Relaxed surfaces of ZnHf6Sc8N15 (C2/m)

Miller indices refer to the conventional cell with roughly a = 5.5 Å, b = 9.5 Å, c = 13.1 Å, beta = 98.0°. A slab's termination, or an adsorbate's site, needn't be the most stable one. Unless it was free, the lattice is the bulk crystal's, which may come from another functional.

A (10-2) slab (30 Hf, 75 N, 40 Sc and 5 Zn atoms), relaxed in PBEsol:
150
Lattice="9.4828 0 0 0 15.8173 0 0 0 24.0094" pbc="T T F"
N 0 6.278 7.453
N 0 9.522 7.544
N 3.129 9.502 7.524
N 6.354 9.502 7.524
N 0 12.649 7.492
N 3.125 12.649 7.521
N 6.357 12.649 7.521
N 0 15.773 7.526
Sc 1.585 1.596 7.624
Sc 4.741 1.63 7.579
Sc 7.898 1.596 7.624
N 0 3.206 7.568
N 3.107 3.153 7.553
N 6.376 3.153 7.553
Hf 1.605 4.751 7.649
Hf 7.878 4.751 7.649
N 3.095 6.343 7.604
N 6.388 6.343 7.604
Sc 1.569 7.902 7.627
Sc 4.741 7.887 7.554
Sc 7.914 7.902 7.627
Hf 1.596 11.04 7.644
Sc 4.741 11.049 7.585
Hf 7.886 11.04 7.644
Hf 1.582 14.238 7.649
Sc 4.741 14.229 7.58
Hf 7.901 14.238 7.649
N 3.136 15.797 7.563
N 6.347 15.797 7.563
Zn 4.741 4.626 7.69
N 4.741 1.575 9.713
N 1.621 4.739 9.71
N 7.862 4.739 9.71
Zn 0 6.359 9.718
N 4.741 7.871 9.68
N 1.591 11.062 9.719
N 4.741 11.066 9.734
N 7.892 11.062 9.719
N 1.583 14.23 9.725
N 4.741 14.231 9.725
N 7.9 14.23 9.725
Sc 0 0.016 9.805
Hf 3.176 0.011 9.802
Hf 6.307 0.011 9.802
N 1.587 1.576 9.763
N 7.895 1.576 9.763
Sc 0 3.156 9.813
Sc 3.194 3.16 9.817
Sc 6.288 3.16 9.817
N 4.741 4.781 9.831
Hf 3.182 6.328 9.798
Hf 6.301 6.328 9.798
N 1.608 7.909 9.773
N 7.875 7.909 9.773
Sc 0 9.458 9.797
Sc 3.193 9.481 9.795
Sc 6.29 9.481 9.795
Sc 0 12.639 9.814
Hf 3.19 12.636 9.8
Hf 6.293 12.636 9.8
Hf 1.576 1.592 12.019
Sc 4.741 1.585 12.016
Hf 7.907 1.592 12.019
N 0 3.167 11.991
N 3.149 3.163 12.008
N 6.334 3.163 12.008
Sc 1.556 4.745 12.014
Sc 4.741 4.748 12.036
Sc 7.926 4.745 12.014
N 3.126 6.331 11.988
N 6.357 6.331 11.988
N 0 6.356 12.02
Hf 1.579 7.903 12.005
Zn 4.741 7.903 12.005
Hf 7.904 7.903 12.005
N 0 9.45 11.989
N 3.126 9.476 12.022
N 6.357 9.476 12.022
Sc 1.556 11.062 11.995
Sc 4.741 11.059 11.973
Sc 7.926 11.062 11.995
N 0 12.64 12.019
N 3.149 12.643 12.002
N 6.334 12.643 12.002
Hf 1.576 14.215 11.99
Sc 4.741 14.222 11.994
Hf 7.907 14.215 11.99
N 0 15.812 12.005
N 3.164 15.812 12.005
N 6.319 15.812 12.005
Sc 0 3.167 14.195
Hf 3.19 3.171 14.209
Hf 6.293 3.171 14.209
Sc 0 6.349 14.212
Sc 3.193 6.326 14.215
Sc 6.29 6.326 14.215
N 1.608 7.898 14.236
N 7.875 7.898 14.236
Hf 3.182 9.479 14.211
Hf 6.301 9.479 14.211
N 4.741 11.026 14.178
Sc 3.194 12.646 14.193
Sc 6.288 12.646 14.193
Sc 0 12.65 14.196
N 1.587 14.231 14.246
N 7.895 14.231 14.246
Sc 0 15.791 14.204
Hf 3.176 15.795 14.207
Hf 6.307 15.795 14.207
N 1.583 1.577 14.284
N 4.741 1.576 14.284
N 7.9 1.577 14.284
N 1.591 4.744 14.29
N 4.741 4.74 14.275
N 7.892 4.744 14.29
N 4.741 7.936 14.329
Zn 0 9.448 14.291
N 1.621 11.068 14.299
N 7.862 11.068 14.299
N 4.741 14.231 14.296
Zn 4.741 11.181 16.319
N 3.136 0.01 16.447
N 6.347 0.01 16.447
Hf 1.582 1.569 16.361
Sc 4.741 1.577 16.43
Hf 7.901 1.569 16.361
Hf 1.596 4.767 16.366
Sc 4.741 4.758 16.424
Hf 7.886 4.767 16.366
Sc 1.569 7.905 16.382
Sc 7.914 7.905 16.382
N 3.095 9.464 16.405
N 6.388 9.464 16.405
Hf 1.605 11.056 16.36
Hf 7.878 11.056 16.36
N 0 12.6 16.442
Sc 1.585 14.211 16.385
Sc 4.741 14.177 16.43
Sc 7.898 14.211 16.385
N 0 0.033 16.483
N 0 3.158 16.518
N 3.125 3.157 16.489
N 6.357 3.157 16.489
N 0 6.285 16.466
N 3.129 6.305 16.486
N 6.354 6.305 16.486
Sc 4.741 7.92 16.455
N 3.107 12.653 16.457
N 6.376 12.653 16.457
N 0 9.528 16.557

A (133) slab (30 Hf, 75 N, 40 Sc and 5 Zn atoms), relaxed in PBEsol:
150
Lattice="9.4851 0 0 3.1613 15.8138 0 0 0 24.0142" pbc="T T F"
N 9.484 3.198 7.463
N 3.159 9.528 7.528
N 3.149 12.639 7.511
N 6.319 12.648 7.524
N 9.504 12.662 7.5
N 6.35 15.795 7.528
N 9.488 15.777 7.519
Sc 1.568 1.565 7.624
Sc 4.735 1.609 7.562
Sc 7.919 1.58 7.631
N 3.092 3.137 7.607
N 6.388 3.143 7.608
Hf 7.879 4.733 7.65
N 3.105 6.325 7.561
N 6.377 6.328 7.554
N 9.483 6.275 7.565
Sc 4.741 7.848 7.603
Sc 1.589 7.885 7.626
Sc 7.896 7.89 7.602
N 6.294 9.499 7.566
N 9.508 9.497 7.565
Hf 4.745 11.06 7.629
Sc 7.906 11.074 7.602
Sc 4.747 14.25 7.599
Hf 7.894 14.251 7.633
Hf 11.068 14.256 7.648
N 12.619 15.794 7.555
Hf 1.601 4.725 7.653
Zn 4.746 4.855 7.695
Hf 11.057 11.064 7.651
N 4.742 1.613 9.689
Zn 9.483 3.12 9.721
N 1.619 4.741 9.714
N 7.862 4.74 9.709
N 4.749 7.894 9.741
N 7.905 7.92 9.737
N 4.743 11.067 9.713
N 7.902 11.067 9.737
N 11.064 11.068 9.728
N 4.744 14.224 9.749
N 7.895 14.238 9.714
N 11.074 14.234 9.725
Sc 0.019 0.017 9.79
Sc 3.16 -0.001 9.797
Sc 6.306 0.004 9.806
N 1.608 1.571 9.77
N 7.872 1.574 9.776
Hf 3.179 3.154 9.805
Hf 6.298 3.157 9.803
N 4.741 4.704 9.839
Sc 3.191 6.325 9.808
Sc 6.297 6.321 9.822
Sc 9.48 6.32 9.826
N 11.051 7.907 9.764
Sc 3.167 9.455 9.812
Hf 6.325 9.468 9.804
Hf 9.472 9.482 9.8
Hf 3.171 12.667 9.812
Hf 6.334 12.663 9.802
Sc 9.466 12.654 9.807
N 3.126 0.008 12.024
N 6.357 0.011 12.023
N 9.482 0.032 11.99
Hf 1.575 1.581 12.013
Zn 4.742 1.58 12.007
Hf 7.909 1.578 12.002
N 3.127 3.148 11.991
N 9.487 3.127 12.025
N 6.358 3.151 11.99
Sc 1.566 4.737 12.018
Sc 4.735 4.727 12.05
Sc 7.922 4.746 12.009
N 3.156 6.33 12.003
N 6.317 6.32 12.009
N 9.488 6.309 11.996
Hf 4.742 7.897 12.017
Sc 7.909 7.887 12.025
Hf 11.057 7.888 12.022
N 3.161 9.489 12.003
N 6.322 9.486 12.007
N 9.484 9.484 12.012
Sc 4.736 11.086 11.989
Hf 7.903 11.076 11.997
Hf 11.073 11.085 11.992
N 9.489 12.643 12.011
N 3.157 12.664 12.019
N 6.328 12.652 12.005
Sc 4.723 14.227 12.005
Sc 7.91 14.246 11.964
Sc 11.079 14.235 11.996
Hf 3.186 0.002 14.211
Hf 6.304 0.005 14.209
N 1.611 1.585 14.238
N 7.875 1.588 14.244
Sc 9.465 3.142 14.224
Sc 3.178 3.155 14.208
Sc 6.324 3.16 14.217
Sc 3.179 6.319 14.208
Hf 6.311 6.31 14.212
Hf 9.474 6.305 14.202
Hf 3.172 9.491 14.214
Hf 6.32 9.504 14.211
Sc 9.478 9.518 14.202
Sc 9.454 12.648 14.206
Sc 3.165 12.653 14.189
Sc 6.347 12.652 14.192
N 7.904 14.269 14.175
Zn 9.485 0.04 14.293
N 4.742 1.546 14.325
N 1.571 4.738 14.289
N 4.75 4.735 14.3
N 7.901 4.749 14.265
N 1.581 7.905 14.286
N 4.743 7.906 14.277
N 7.902 7.906 14.301
N 4.74 11.053 14.277
N 7.896 11.079 14.273
N 11.079 11.066 14.25
N 4.783 14.232 14.305
N 11.026 14.232 14.301
Zn 7.899 14.117 16.319
N 3.096 0.016 16.406
N 6.392 0.022 16.407
Sc 1.565 1.579 16.384
Sc 7.916 1.594 16.39
Hf 1.577 4.717 16.367
Hf 4.75 4.722 16.382
Sc 7.898 4.723 16.415
Hf 1.587 7.909 16.363
Sc 4.739 7.899 16.413
Hf 7.9 7.913 16.385
N 3.137 9.476 16.449
N 6.351 9.474 16.448
Sc 4.749 11.083 16.412
Sc 7.904 11.125 16.411
Sc 11.056 11.088 16.388
N 3.162 12.698 16.449
Hf 4.766 14.24 16.364
Hf 11.044 14.248 16.361
Sc 4.749 1.55 16.452
N 3.156 3.195 16.495
N 6.295 3.178 16.486
N 9.511 3.179 16.459
N 3.141 6.311 16.514
N 6.326 6.325 16.49
N 9.496 6.334 16.504
N 9.486 9.445 16.486
N 6.268 12.645 16.461
N 9.54 12.648 16.453
N 3.161 15.775 16.551
